Relaxed structures from a DFT study of Pd on Si's site in GeSi3 (P-4m2)

They can include metastable forms and reference structures, such as a clean host or a free molecule. Learned potentials proposed many of the starting structures, and made any amorphous part.

A periodic cell (Ge12PdSi35, charge -1, atomic moments summing to 0.5 μB), relaxed in r2SCAN:
48
Lattice="-3.8855 -7.7711 -5.4926 3.8855 -7.7711 5.4926 -7.7711 3.8855 5.4926" pbc="T T T"
Si -5.948 -5.841 -2.814
Si -1.941 -11.66 -1.385
Si -5.86 -7.741 -1.428
Si -1.904 -7.737 -1.412
Si -5.856 -3.924 -1.436
Si -1.92 -3.91 -1.41
Ge 0.003 -15.412 0.026
Ge -0.006 -11.772 0.022
Ge -7.766 -7.772 0.026
Ge -3.885 -7.751 -0.046
Ge 0.006 -7.804 0.022
Ge -7.753 -3.874 0.02
Ge -3.89 -3.895 -0.036
Ge 0.002 -3.848 0.015
Si -0.013 -9.783 1.437
Si -3.898 -9.7 1.363
Si -7.761 -5.824 1.42
Si -3.89 -5.829 1.387
Si 0.004 -5.826 1.412
Si -3.846 -1.953 1.385
Si -7.675 -1.934 1.432
Si 0.034 -1.863 1.434
Pd 0.005 -13.591 1.626
Si -5.819 -9.71 2.738
Si -1.974 -9.73 2.74
Si -1.948 -5.831 2.741
Si -9.592 -1.938 2.701
Si -1.924 -1.926 2.742
Si 1.92 -9.726 2.779
Si -9.687 -5.808 2.781
Si -5.814 -5.829 2.759
Si 1.932 -5.827 2.758
Si -5.758 -1.94 2.755
Si -5.83 -11.633 4.111
Si -5.834 -7.784 4.105
Si -1.954 -7.78 4.079
Si 1.939 -7.76 4.118
Si -5.818 -3.888 4.1
Si -1.946 -3.88 4.076
Si -5.822 0.007 4.103
Ge -3.881 -7.779 5.509
Ge -0.023 -7.768 5.5
Ge -3.882 -3.888 5.509
Ge -0.018 -3.897 5.494
Si -3.93 -5.833 6.911
Si -0.111 -5.829 6.912
Si -3.896 -1.948 6.911
Si -2.014 -5.821 8.26

A periodic cell (Ge12PdSi35, charge -1, atomic moments summing to 1.6 μB), relaxed in r2SCAN:
48
Lattice="-3.8855 -7.7711 -5.4926 3.8855 -7.7711 5.4926 -7.7711 3.8855 5.4926" pbc="T T T"
Si -5.83 -5.835 -2.744
Si -1.958 -5.818 -2.748
Si -1.928 -11.643 -1.413
Si -5.832 -7.766 -1.409
Si -1.933 -7.759 -1.413
Si -5.837 -3.899 -1.409
Si -1.934 -3.888 -1.409
Ge -3.872 -11.663 -0.003
Ge -7.768 -7.778 0.012
Ge -3.879 -7.775 -0.008
Ge 0.001 -7.773 0.001
Ge -7.775 -3.874 0.009
Ge -3.88 -3.876 -0.012
Pd -0.008 -13.601 1.441
Si -3.885 -9.717 1.394
Si -0.001 -9.726 1.392
Si -7.767 -5.825 1.398
Si -3.878 -5.823 1.385
Si 0.006 -5.83 1.406
Si -7.783 -1.936 1.424
Si -3.875 -1.942 1.397
Si 0.014 -1.93 1.387
Si -1.941 -9.721 2.745
Si 1.933 -9.73 2.735
Si -9.713 -5.812 2.738
Si -5.815 -5.818 2.735
Si -1.942 -5.831 2.746
Si -5.816 -1.94 2.743
Si -1.927 -1.938 2.74
Si -5.825 -9.714 2.75
Si 1.94 -5.832 2.756
Si -5.831 -11.667 4.083
Si -5.832 -7.758 4.08
Si -1.943 -7.778 4.09
Si 1.95 -7.789 4.079
Si -5.822 -3.883 4.087
Si -1.932 -3.883 4.083
Si -5.822 0 4.086
Ge -7.769 -7.764 5.481
Ge -3.892 -7.779 5.495
Ge 0.011 -7.774 5.488
Ge -3.878 -3.889 5.494
Ge -7.767 0.004 5.494
Si -3.891 -5.836 6.89
Si 0.009 -5.836 6.895
Si -3.891 -1.951 6.901
Si -1.941 -5.835 8.225
Ge -3.888 -3.889 10.969

A periodic cell (Ge12PdSi35, charge +1, atomic moments summing to 0.5 μB), relaxed in r2SCAN:
48
Lattice="-3.8855 -7.7711 -5.4926 3.8855 -7.7711 5.4926 -7.7711 3.8855 5.4926" pbc="T T T"
Ge -3.869 -7.763 -5.47
Si -5.926 -5.816 -2.774
Si -1.947 -11.655 -1.364
Si -5.826 -7.759 -1.422
Si -1.948 -7.767 -1.413
Si -5.817 -3.874 -1.424
Si -1.953 -3.873 -1.416
Ge -3.909 -11.633 0.007
Ge 0.009 -11.619 0.023
Ge -7.764 -7.755 0.007
Ge -3.888 -7.744 -0.011
Ge -7.748 -3.888 0.003
Ge -3.885 -3.883 -0.01
Si -3.896 -9.688 1.392
Si -7.755 -5.823 1.412
Si -3.885 -5.817 1.405
Si 0.002 -5.814 1.43
Si -7.699 -1.932 1.394
Si -3.869 -1.937 1.389
Si 0.011 -1.935 1.447
Pd -0.012 -13.583 1.507
Si -0.012 -9.692 1.463
Si -9.634 -1.936 2.695
Si -1.946 -1.935 2.748
Si -5.829 -9.695 2.753
Si -1.97 -9.687 2.755
Si 1.941 -9.691 2.775
Si -9.689 -5.821 2.758
Si -5.82 -5.817 2.762
Si -1.947 -5.811 2.754
Si -5.785 -1.937 2.757
Si -5.815 -11.625 4.111
Si -5.812 -7.77 4.117
Si -1.951 -7.749 4.096
Si 1.936 -7.733 4.134
Si -5.816 -3.878 4.098
Si -1.956 -3.87 4.094
Si -5.817 0.011 4.09
Ge -3.873 -7.751 5.517
Ge -0.02 -7.757 5.505
Ge -7.769 -3.864 5.477
Ge -3.886 -3.872 5.513
Ge -7.766 0.004 5.47
Si -3.909 -5.81 6.913
Si -0.075 -5.805 6.891
Si -3.883 -1.929 6.903
Si -1.987 -5.813 8.263
Si -5.818 -1.923 8.25

A periodic cell (Ge12PdSi35, charge -1, atomic moments summing to 0.5 μB), relaxed in r2SCAN:
48
Lattice="-3.8855 -7.7711 -5.4926 3.8855 -7.7711 5.4926 -7.7711 3.8855 5.4926" pbc="T T T"
Pd -2.039 -5.864 -2.79
Si -5.828 -5.844 -2.819
Si -1.974 -11.612 -1.457
Si -5.803 -7.758 -1.428
Si -5.823 -3.921 -1.432
Si -1.852 -7.666 -1.341
Si -1.91 -4.038 -1.349
Ge -0.058 -11.661 -0.071
Ge -3.849 -7.771 -0.014
Ge -7.766 -3.891 -0.02
Ge -3.878 -3.903 -0.004
Ge 0.014 -3.884 0.03
Ge 0.038 -7.814 0.056
Si -0.025 -13.585 1.307
Si 0.003 -9.784 1.398
Si -3.887 -9.73 1.387
Si -7.771 -5.83 1.387
Si -3.897 -5.84 1.409
Si 0.015 -5.845 1.418
Si -7.83 -1.98 1.443
Si -3.887 -1.953 1.411
Si 0.009 -1.91 1.395
Si 1.932 -9.851 2.748
Si -5.83 -9.736 2.729
Si -1.943 -9.743 2.732
Si -1.945 -5.845 2.748
Si -9.708 -5.73 2.735
Si -5.846 -1.954 2.728
Si -1.932 -1.94 2.741
Si -5.835 -5.842 2.75
Si -5.84 -11.683 4.073
Si -5.844 -7.795 4.076
Si -1.958 -7.802 4.077
Si 1.926 -7.841 4.052
Si -5.83 -3.894 4.085
Si -1.952 -3.895 4.075
Si -5.831 -0.015 4.083
Ge 3.848 -7.78 5.443
Ge -3.901 -7.821 5.491
Ge -0.008 -7.799 5.477
Ge -3.893 -3.913 5.489
Ge -0.009 -3.894 5.473
Ge -3.872 -0.005 5.473
Si -3.91 -5.872 6.884
Si -0.025 -5.847 6.873
Si -3.889 -1.958 6.876
Si -1.962 -5.853 8.216
Si -5.829 -1.953 8.233

A periodic cell (Ge24PdSi71), relaxed in r2SCAN:
96
Lattice="7.7711 0 -10.9852 3.8855 11.6566 -5.4926 7.7711 3.8855 10.9852" pbc="T T T"
Si 9.724 9.728 -13.742
Si 9.714 7.783 -12.4
Si 9.733 11.676 -12.406
Ge 11.74 11.689 -11.088
Ge 11.658 7.761 -10.999
Ge 7.815 0.083 -10.913
Si 11.641 5.81 -9.594
Si 7.75 5.869 -9.616
Si 7.769 9.739 -9.599
Si 11.682 9.735 -9.639
Si 15.537 13.601 -9.618
Si 7.796 2.075 -9.503
Si 9.686 5.92 -8.275
Si 13.6 9.706 -8.261
Si 9.731 9.751 -8.287
Pd 9.724 1.961 -8.15
Si 9.569 3.99 -6.994
Si 5.794 3.911 -6.89
Si 5.824 7.785 -6.91
Si 9.715 7.827 -6.922
Si 13.59 7.76 -6.918
Si 5.828 11.67 -6.888
Si 9.731 11.661 -6.929
Si 13.61 11.651 -6.922
Ge 11.579 3.845 -5.596
Ge 7.732 3.92 -5.488
Ge 7.772 7.755 -5.517
Ge 11.65 7.76 -5.516
Ge 7.795 11.617 -5.517
Ge 11.666 11.647 -5.522
Ge 15.545 11.657 -5.505
Si 7.783 1.942 -4.134
Si 3.879 1.951 -4.1
Si 3.87 5.844 -4.096
Si 7.745 5.836 -4.073
Si 11.631 5.791 -4.141
Si 3.899 9.736 -4.094
Si 7.79 9.678 -4.114
Si 11.659 9.705 -4.116
Si 15.541 9.711 -4.103
Si 11.668 13.586 -4.119
Si 15.551 13.599 -4.101
Si 5.834 1.939 -2.773
Si 9.715 1.939 -2.772
Si 9.709 5.819 -2.767
Si 13.585 5.817 -2.776
Si 5.855 9.626 -2.771
Si 9.725 9.701 -2.764
Si 13.595 9.723 -2.769
Si 9.733 13.564 -2.757
Si 13.602 13.604 -2.766
Si 5.797 5.79 -2.733
Si 17.477 9.718 -2.746
Si 5.968 11.574 -1.514
Si 5.798 3.844 -1.384
Si 1.939 3.886 -1.399
Si 9.717 3.878 -1.423
Si 13.627 3.911 -1.381
Si 5.827 7.718 -1.407
Si 9.714 7.76 -1.421
Si 13.573 7.772 -1.44
Si 9.743 11.634 -1.406
Si 13.598 11.665 -1.424
Ge 7.768 3.875 -0.018
Ge 11.661 3.887 -0.008
Ge 7.773 7.754 -0.015
Ge 11.65 7.772 -0.014
Ge 15.516 7.804 -0.025
Ge 7.812 11.619 0.004
Ge 11.673 11.654 0
Ge 15.534 11.69 -0.026
Ge 3.839 3.802 0.066
Si 7.768 5.815 1.387
Si 11.65 5.833 1.387
Si 7.785 9.682 1.407
Si 11.657 9.711 1.395
Si 11.656 13.605 1.393
Si 3.865 1.803 1.468
Si 5.819 5.815 2.725
Si 9.708 5.829 2.735
Si 9.722 9.711 2.744
Si 13.594 9.728 2.736
Si 9.715 13.623 2.739
Si 13.598 13.62 2.74
Si 13.584 5.862 2.752
Si 5.807 3.865 4.058
Si 9.708 3.887 4.074
Si 9.701 7.769 4.081
Si 9.714 11.667 4.073
Ge 7.753 3.884 5.473
Ge 11.661 3.904 5.472
Ge 7.757 7.768 5.478
Ge 11.628 7.785 5.494
Ge 11.655 11.679 5.482
Si 7.766 5.824 6.881
Si 9.708 5.834 8.235

A periodic cell (Ge24PdSi71, charge +2), relaxed in r2SCAN:
96
Lattice="7.7711 0 -10.9852 3.8855 11.6566 -5.4926 7.7711 3.8855 10.9852" pbc="T T T"
Si 9.708 7.77 -12.398
Si 9.705 11.647 -12.395
Si 13.603 11.619 -12.38
Ge 7.781 3.898 -10.992
Ge 11.648 7.776 -10.999
Ge 11.643 11.675 -10.996
Si 7.75 1.951 -9.586
Si 7.757 5.837 -9.592
Si 11.665 5.835 -9.587
Si 7.762 9.71 -9.593
Si 11.662 9.711 -9.586
Si 15.544 13.602 -9.573
Si 9.708 5.839 -8.274
Si 9.7 9.716 -8.254
Si 5.821 1.944 -8.219
Pd 9.716 1.935 -8.241
Si 13.595 9.72 -8.243
Si 13.6 13.598 -8.236
Si 5.819 3.894 -6.901
Si 9.711 3.91 -6.902
Si 5.822 7.772 -6.902
Si 9.717 7.772 -6.89
Si 13.605 7.77 -6.906
Si 5.827 11.659 -6.909
Si 9.723 11.661 -6.899
Si 13.597 11.657 -6.898
Ge 7.756 3.872 -5.501
Ge 11.667 3.866 -5.509
Ge 7.764 7.765 -5.507
Ge 11.664 7.768 -5.505
Ge 3.903 11.648 -5.488
Ge 7.754 11.639 -5.493
Ge 11.656 11.644 -5.491
Ge 15.539 11.654 -5.499
Si 3.876 1.942 -4.106
Si 7.774 1.944 -4.084
Si 3.879 5.83 -4.101
Si 7.776 5.834 -4.092
Si 11.646 5.831 -4.099
Si 3.873 9.704 -4.096
Si 7.78 9.701 -4.091
Si 11.663 9.7 -4.088
Si 15.544 9.713 -4.097
Si 11.657 13.596 -4.112
Si 15.529 13.589 -4.095
Si 5.813 1.942 -2.756
Si 5.812 5.821 -2.756
Si 9.713 5.819 -2.752
Si 13.606 5.818 -2.763
Si 5.825 9.703 -2.776
Si 9.72 9.707 -2.753
Si 17.474 13.597 -2.755
Si 13.611 9.711 -2.748
Si 9.721 13.599 -2.732
Si 13.589 13.601 -2.745
Si 1.941 3.884 -1.418
Si 5.836 3.876 -1.401
Si 9.717 3.882 -1.405
Si 13.591 3.895 -1.403
Si 5.831 7.763 -1.397
Si 9.719 7.767 -1.414
Si 13.583 7.757 -1.415
Si 9.719 11.648 -1.412
Si 13.593 11.655 -1.413
Ge 3.866 3.898 -0.001
Ge 7.773 3.892 0
Ge 11.658 3.877 0.005
Ge 7.778 7.772 -0.012
Ge 11.658 7.773 -0.002
Ge 7.788 11.671 -0.004
Ge 11.659 11.654 -0.004
Ge 15.537 11.66 -0.016
Si 3.911 1.94 1.392
Si 7.782 5.834 1.397
Si 11.656 5.827 1.384
Si 7.76 9.702 1.398
Si 11.654 9.715 1.397
Si 11.657 13.595 1.396
Si 5.837 5.833 2.736
Si 9.723 5.831 2.748
Si 9.713 9.719 2.734
Si 13.594 9.717 2.741
Si 13.598 13.596 2.741
Si 9.728 13.6 2.75
Si 5.837 3.893 4.079
Si 9.708 3.887 4.084
Si 9.704 7.775 4.079
Si 9.706 11.654 4.082
Ge 7.772 3.881 5.493
Ge 11.649 3.883 5.487
Ge 7.769 7.774 5.488
Ge 11.646 7.774 5.485
Ge 11.651 11.653 5.478
Si 7.774 5.828 6.881
Si 9.711 5.829 8.229
Si 9.712 9.717 8.231

A periodic cell (Ge24PdSi71, charge -1, atomic moments summing to 0.5 μB), relaxed in r2SCAN:
96
Lattice="7.7711 0 -10.9852 3.8855 11.6566 -5.4926 7.7711 3.8855 10.9852" pbc="T T T"
Si 9.707 5.809 -13.686
Si 9.734 9.715 -13.724
Si 13.622 11.698 -12.532
Si 9.711 7.773 -12.374
Si 9.703 11.661 -12.382
Ge 11.705 11.667 -11.056
Ge 7.766 7.776 -10.968
Ge 11.667 7.763 -10.991
Ge 7.757 0.051 -10.919
Ge 7.738 3.851 -10.938
Si 7.755 5.827 -9.58
Si 11.638 5.819 -9.587
Si 7.758 9.722 -9.561
Si 11.665 9.727 -9.614
Si 15.542 13.595 -9.622
Si 7.629 1.965 -9.439
Pd 9.713 1.942 -8.411
Si 9.725 9.733 -8.252
Si 13.606 9.715 -8.264
Si 5.819 5.824 -8.225
Si 9.7 5.85 -8.247
Si 5.824 9.738 -8.195
Si 9.694 3.844 -7.032
Si 5.802 3.882 -6.879
Si 5.819 7.771 -6.884
Si 9.716 7.79 -6.91
Si 13.602 7.772 -6.911
Si 9.717 11.665 -6.902
Si 13.613 11.654 -6.916
Si 5.827 11.684 -6.832
Ge 11.614 3.866 -5.564
Ge 3.881 0.003 -5.477
Ge 7.802 3.874 -5.548
Ge 3.875 7.773 -5.479
Ge 7.778 7.769 -5.501
Ge 11.659 7.769 -5.507
Ge 7.8 11.688 -5.452
Ge 11.673 11.656 -5.513
Ge 15.549 11.651 -5.492
Si 3.876 1.946 -4.074
Si 7.779 1.936 -4.13
Si 3.868 5.828 -4.066
Si 7.773 5.811 -4.116
Si 11.653 5.807 -4.127
Si 3.898 9.721 -4.085
Si 7.785 9.709 -4.099
Si 11.666 9.714 -4.103
Si 15.548 9.71 -4.074
Si 11.756 13.597 -4.11
Si 15.582 13.598 -4.094
Si 5.842 1.938 -2.764
Si 9.718 1.939 -2.775
Si 5.834 5.806 -2.755
Si 9.717 5.82 -2.771
Si 13.587 5.823 -2.756
Si 5.845 9.691 -2.759
Si 9.727 9.717 -2.755
Si 1.938 1.946 -2.718
Si 13.597 9.714 -2.744
Si 9.867 13.593 -2.747
Si 13.659 13.601 -2.747
Si 5.82 3.866 -1.403
Si 9.716 3.879 -1.425
Si 13.608 3.891 -1.396
Si 5.832 7.749 -1.419
Si 9.711 7.768 -1.425
Si 13.592 7.766 -1.405
Si 9.744 11.657 -1.401
Si 13.608 11.66 -1.401
Si 1.936 3.862 -1.338
Ge 7.747 11.663 -0.066
Ge 7.777 3.883 -0.016
Ge 11.651 3.885 -0.009
Ge 7.77 7.765 -0.014
Ge 11.642 7.769 -0.009
Ge 11.672 11.653 0.015
Ge 3.897 3.83 0.059
Si 7.733 5.824 1.394
Si 11.559 5.827 1.392
Si 7.772 9.724 1.369
Si 11.657 9.706 1.408
Si 11.662 13.601 1.421
Si 4.021 1.913 1.541
Si 5.804 5.823 2.741
Si 9.651 5.83 2.748
Si 9.704 9.714 2.735
Si 9.701 13.606 2.74
Si 13.445 5.832 2.759
Si 5.838 3.877 4.084
Si 9.712 3.886 4.094
Si 9.699 7.775 4.09
Si 9.714 11.656 4.082
Ge 7.77 3.884 5.503
Ge 7.763 7.773 5.499
Ge 11.635 7.778 5.51
Si 7.774 5.827 6.906

A periodic cell (Ge24PdSi71, charge +1, atomic moments summing to 0.5 μB), relaxed in r2SCAN:
96
Lattice="7.7711 0 -10.9852 3.8855 11.6566 -5.4926 7.7711 3.8855 10.9852" pbc="T T T"
Si 9.712 7.774 -12.396
Si 13.652 11.588 -12.445
Si 9.716 11.658 -12.397
Ge 11.655 7.767 -10.997
Ge 11.686 11.677 -11.034
Si 11.655 5.824 -9.587
Si 7.757 5.85 -9.599
Si 7.767 9.722 -9.593
Si 11.673 9.72 -9.608
Si 15.539 13.603 -9.597
Si 7.787 1.994 -9.55
Si 9.7 5.891 -8.268
Si 9.717 9.735 -8.268
Si 13.601 9.712 -8.252
Si 5.83 1.955 -8.223
Pd 9.724 1.955 -8.181
Si 13.602 13.597 -8.248
Si 5.812 3.901 -6.896
Si 9.651 3.968 -6.938
Si 5.822 7.776 -6.905
Si 9.718 7.807 -6.901
Si 13.6 7.766 -6.908
Si 5.827 11.661 -6.904
Si 9.725 11.661 -6.911
Si 13.605 11.653 -6.908
Ge 7.747 3.897 -5.492
Ge 11.63 3.864 -5.544
Ge 7.768 7.762 -5.511
Ge 11.66 7.767 -5.507
Ge 7.771 11.628 -5.504
Ge 11.661 11.65 -5.506
Ge 15.542 11.655 -5.499
Si 3.881 1.944 -4.1
Si 7.781 1.943 -4.108
Si 3.877 5.831 -4.096
Si 7.767 5.837 -4.082
Si 11.643 5.816 -4.115
Si 3.883 9.711 -4.096
Si 7.785 9.69 -4.101
Si 11.663 9.706 -4.101
Si 15.542 9.711 -4.098
Si 11.657 13.593 -4.112
Si 15.539 13.595 -4.097
Si 5.827 1.94 -2.762
Si 9.716 5.821 -2.753
Si 13.597 5.819 -2.762
Si 5.838 9.656 -2.775
Si 9.725 9.703 -2.757
Si 13.604 9.716 -2.755
Si 17.481 9.718 -2.751
Si 13.593 13.601 -2.754
Si 17.483 13.603 -2.753
Si 5.811 5.804 -2.747
Si 9.718 13.583 -2.74
Si 1.943 3.885 -1.411
Si 5.819 3.861 -1.395
Si 9.719 3.88 -1.411
Si 13.611 3.899 -1.393
Si 5.829 7.737 -1.403
Si 9.716 7.765 -1.413
Si 13.586 7.765 -1.419
Si 9.731 11.64 -1.409
Si 13.597 11.66 -1.416
Ge 0.032 0.026 0.036
Ge 3.855 3.856 0.031
Ge 7.77 3.883 -0.009
Ge 11.662 3.883 -0.001
Ge 7.773 7.763 -0.013
Ge 11.657 7.77 -0.007
Ge 15.545 7.789 -0.008
Ge 7.792 11.653 -0.01
Ge 11.666 11.653 -0.001
Ge 15.538 11.672 -0.018
Si 3.882 1.88 1.421
Si 7.778 5.824 1.392
Si 11.662 5.829 1.389
Si 7.771 9.698 1.395
Si 11.655 9.711 1.396
Si 11.654 13.6 1.394
Si 5.832 5.828 2.732
Si 9.72 5.831 2.742
Si 9.715 9.717 2.737
Si 13.594 9.721 2.738
Si 9.719 13.609 2.744
Si 13.596 13.603 2.739
Si 5.823 3.883 4.07
Si 9.709 3.887 4.079
Si 9.706 7.774 4.08
Si 9.71 11.66 4.079
Ge 7.765 3.884 5.484
Ge 11.653 3.89 5.483
Ge 7.767 7.771 5.484
Ge 11.641 7.776 5.49
Ge 11.652 11.659 5.482
Si 7.768 5.826 6.883
Si 9.71 5.83 8.231

A periodic cell (Ge12PdSi35, charge +2), relaxed in HSE06:
48
Lattice="-3.8855 -7.7711 -5.4926 3.8855 -7.7711 5.4926 -7.7711 3.8855 5.4926" pbc="T T T"
Si -5.805 -5.822 -2.721
Pd -1.924 -5.825 -2.644
Si -1.937 -11.678 -1.377
Si -1.956 -7.888 -1.398
Si -5.831 -7.776 -1.42
Si -5.848 -3.859 -1.397
Si -1.963 -3.779 -1.39
Ge -3.904 -7.764 -0.017
Ge -11.616 -3.9 -0.005
Ge -7.812 -3.897 -0.001
Ge -3.911 -3.897 -0.01
Si 0.052 -13.59 1.429
Si -3.881 -9.725 1.389
Si -0.014 -9.71 1.41
Si -7.754 -5.845 1.376
Si -3.874 -5.833 1.395
Si -0.015 -5.836 1.397
Si -7.802 -1.936 1.393
Si -3.909 -1.933 1.389
Si -0.032 -1.946 1.388
Si -5.83 -9.708 2.721
Si -1.956 -9.699 2.744
Si -9.712 -5.874 2.669
Si -5.824 -5.826 2.726
Si -1.947 -5.827 2.749
Si -1.962 -1.947 2.737
Si -5.859 -1.952 2.769
Si -5.826 -11.651 4.057
Si -5.821 -7.771 4.06
Si -1.945 -7.772 4.095
Si 1.947 -7.739 4.125
Si -5.818 -3.903 4.083
Si -1.941 -3.885 4.076
Si -5.816 0.011 4.073
Ge -0.005 -7.77 5.491
Ge -7.731 -7.743 5.487
Ge -3.911 -7.749 5.486
Ge -7.769 -3.88 5.459
Ge -3.876 -3.882 5.477
Ge -0.003 -3.883 5.48
Ge -7.762 -0.022 5.453
Ge -3.881 -0.012 5.472
Si -3.858 -5.815 6.879
Si 0.026 -5.823 6.876
Si -3.884 -1.946 6.875
Si -5.813 -5.78 8.187
Si -1.917 -5.83 8.222
Si -5.825 -1.94 8.207

A periodic cell (Ge12PdSi35, charge +1, net moment 1 μB), relaxed in HSE06:
48
Lattice="-3.8855 -7.7711 -5.4926 3.8855 -7.7711 5.4926 -7.7711 3.8855 5.4926" pbc="T T T"
Si -5.92 -5.822 -2.726
Si -1.943 -11.658 -1.391
Si -5.835 -7.776 -1.421
Si -1.942 -7.778 -1.448
Si -5.851 -3.863 -1.401
Si -1.959 -3.893 -1.443
Ge -3.884 -7.752 -0.038
Ge -11.642 -3.875 0.009
Ge -7.786 -3.874 0.028
Ge -3.889 -3.902 -0.032
Si -3.886 -9.708 1.379
Si -0.027 -9.712 1.39
Si -7.739 -5.838 1.39
Si -3.879 -5.831 1.39
Si -0.01 -5.835 1.387
Si -3.833 -1.943 1.374
Si 0.002 -1.944 1.37
Si -0.093 -13.587 1.471
Si -7.671 -1.943 1.464
Si -5.822 -9.705 2.738
Si -1.961 -9.699 2.74
Si -9.699 -5.832 2.682
Si -1.943 -5.826 2.741
Pd -9.71 -1.942 2.663
Si -1.915 -1.948 2.732
Si -5.813 -5.838 2.751
Si -5.735 -1.954 2.764
Si -5.824 -11.636 4.097
Si -5.82 -7.782 4.102
Si -1.951 -7.769 4.091
Si 1.94 -7.76 4.11
Si -5.805 -3.9 4.089
Si -1.943 -3.886 4.076
Si -5.808 0.002 4.084
Ge -7.778 -3.877 5.447
Ge -7.777 -0.022 5.441
Ge -7.762 -7.765 5.499
Ge -3.89 -7.776 5.521
Ge -0.008 -7.769 5.489
Ge -3.873 -3.887 5.496
Ge -0.008 -3.88 5.482
Ge -3.875 -0.01 5.491
Si -3.885 -5.825 6.895
Si -0.051 -5.822 6.88
Si -3.882 -1.947 6.892
Si -5.843 -5.824 8.197
Si -5.832 -1.94 8.215
Si -1.962 -5.82 8.255

A periodic cell (Ge12PdSi35), relaxed in HSE06:
48
Lattice="-3.8855 -7.7711 -5.4926 3.8855 -7.7711 5.4926 -7.7711 3.8855 5.4926" pbc="T T T"
Ge -3.898 -7.731 -5.448
Si -6.021 -5.821 -2.715
Si -1.935 -7.677 -1.502
Si -1.957 -3.999 -1.497
Si -1.943 -11.646 -1.387
Si -5.84 -7.772 -1.406
Si -5.864 -3.869 -1.384
Ge -0.019 -11.689 0.047
Ge -7.754 -7.779 0.034
Ge -3.861 -7.747 -0.05
Ge -3.865 -3.912 -0.046
Ge -7.766 -3.834 0.087
Si -3.889 -9.696 1.388
Si -0.043 -9.712 1.379
Si -7.727 -5.827 1.419
Si -3.889 -5.834 1.397
Si -0.011 -5.835 1.393
Si -3.765 -1.955 1.369
Si 0.031 -1.948 1.361
Si -0.186 -13.596 1.566
Si -7.585 -1.94 1.588
Pd -9.717 -1.944 2.505
Si 1.897 -9.744 2.722
Si -9.691 -5.803 2.704
Si -1.948 -5.831 2.748
Si 1.93 -5.829 2.742
Si -1.872 -1.946 2.741
Si -5.813 -9.703 2.776
Si -1.963 -9.702 2.752
Si -5.804 -5.846 2.791
Si -5.622 -1.956 2.778
Si -1.96 -7.771 4.106
Si 1.934 -7.779 4.112
Si -5.796 -3.894 4.114
Si -1.944 -3.888 4.087
Si -5.799 -0.007 4.11
Si -5.823 -11.628 4.153
Si -5.821 -7.79 4.159
Ge -7.799 -3.87 5.44
Ge -7.799 -0.029 5.433
Ge -0.012 -7.767 5.502
Ge -3.869 -3.891 5.526
Ge -0.012 -3.876 5.495
Ge -3.872 -7.813 5.576
Si -3.912 -5.835 6.922
Si -0.124 -5.818 6.899
Si -3.877 -1.948 6.927
Si -2.007 -5.814 8.3

A periodic cell (Ge12PdSi35, charge -1, net moment 1 μB), relaxed in HSE06:
48
Lattice="-3.8855 -7.7711 -5.4926 3.8855 -7.7711 5.4926 -7.7711 3.8855 5.4926" pbc="T T T"
Ge -3.902 -7.72 -5.441
Si -5.964 -5.824 -2.742
Si -1.941 -4.046 -1.5
Si -1.958 -11.63 -1.416
Si -5.825 -7.761 -1.4
Si -1.95 -7.676 -1.405
Si -5.857 -3.882 -1.383
Ge -0.046 -11.681 0.014
Ge -7.759 -7.754 0.025
Ge -3.873 -7.79 0.007
Ge -0.026 -7.785 -0.002
Ge -3.853 -3.924 -0.044
Ge -7.766 -3.815 0.08
Si -3.906 -9.727 1.423
Si -0.02 -9.737 1.395
Si -7.748 -5.802 1.424
Si -3.895 -5.84 1.405
Si 0.011 -5.829 1.385
Si -3.784 -1.965 1.378
Si 0.031 -1.933 1.371
Si -0.13 -13.55 1.517
Si -7.645 -1.873 1.53
Pd -9.717 -2.001 2.568
Si 1.913 -9.787 2.744
Si -9.706 -5.775 2.738
Si -1.93 -5.813 2.73
Si -5.679 -1.948 2.742
Si -1.881 -1.939 2.745
Si -5.833 -9.715 2.79
Si -1.951 -9.714 2.755
Si -5.816 -5.837 2.79
Si 1.935 -5.831 2.751
Si -5.826 -7.782 4.149
Si -1.932 -7.752 4.07
Si 1.949 -7.799 4.102
Si -5.825 -3.878 4.108
Si -1.944 -3.882 4.091
Si -5.807 -0.008 4.097
Si -5.831 -11.643 4.155
Ge -7.794 -0.018 5.442
Ge -3.838 -7.787 5.518
Ge -0.001 -7.779 5.496
Ge -3.886 -3.882 5.516
Ge -0.008 -3.888 5.501
Si -3.914 -5.836 6.905
Si -0.099 -5.833 6.903
Si -3.881 -1.935 6.914
Si -2.002 -5.817 8.282

A periodic cell (Ge12PdSi35, charge -2), relaxed in HSE06:
48
Lattice="-3.8855 -7.7711 -5.4926 3.8855 -7.7711 5.4926 -7.7711 3.8855 5.4926" pbc="T T T"
Si -5.839 -5.852 -2.835
Si -1.967 -11.572 -1.455
Si -5.791 -3.934 -1.46
Si -5.808 -7.742 -1.407
Si -1.882 -7.554 -1.352
Si -1.987 -4.088 -1.304
Ge -0.063 -11.682 -0.036
Ge -3.887 -11.645 0
Ge -3.847 -7.756 0.006
Ge 0.015 -7.789 0.05
Ge -7.704 -3.878 -0.05
Ge -0.027 -3.845 0.033
Ge -3.906 -3.846 0.05
Si -0.008 -13.589 1.385
Si 0.002 -9.771 1.391
Si -3.894 -9.71 1.411
Si -7.759 -5.801 1.389
Si -3.902 -5.816 1.42
Si 0.028 -5.813 1.406
Si -7.757 -2.006 1.415
Si -3.856 -1.902 1.449
Si 0.039 -1.88 1.405
Si -1.934 -9.723 2.741
Si -1.93 -5.813 2.737
Pd -9.72 -1.916 2.659
Si -5.813 -1.93 2.718
Si 1.91 -9.883 2.777
Si -5.836 -9.722 2.76
Si -5.834 -5.831 2.775
Si 1.942 -5.822 2.762
Si -9.688 -5.661 2.757
Si -1.899 -1.922 2.757
Si -5.823 -11.674 4.101
Si -5.839 -7.781 4.115
Si -1.942 -7.762 4.07
Si 1.945 -7.845 4.054
Si -5.838 -3.866 4.091
Si -1.946 -3.879 4.094
Si -5.862 -0.005 4.094
Ge -3.863 -7.835 5.496
Ge 0.007 -7.772 5.482
Ge 3.859 -7.742 5.464
Ge -3.901 -3.911 5.509
Ge -3.892 0.01 5.486
Si -3.934 -5.886 6.895
Si -0.051 -5.832 6.893
Si -3.891 -1.945 6.89
Si -1.993 -5.835 8.237
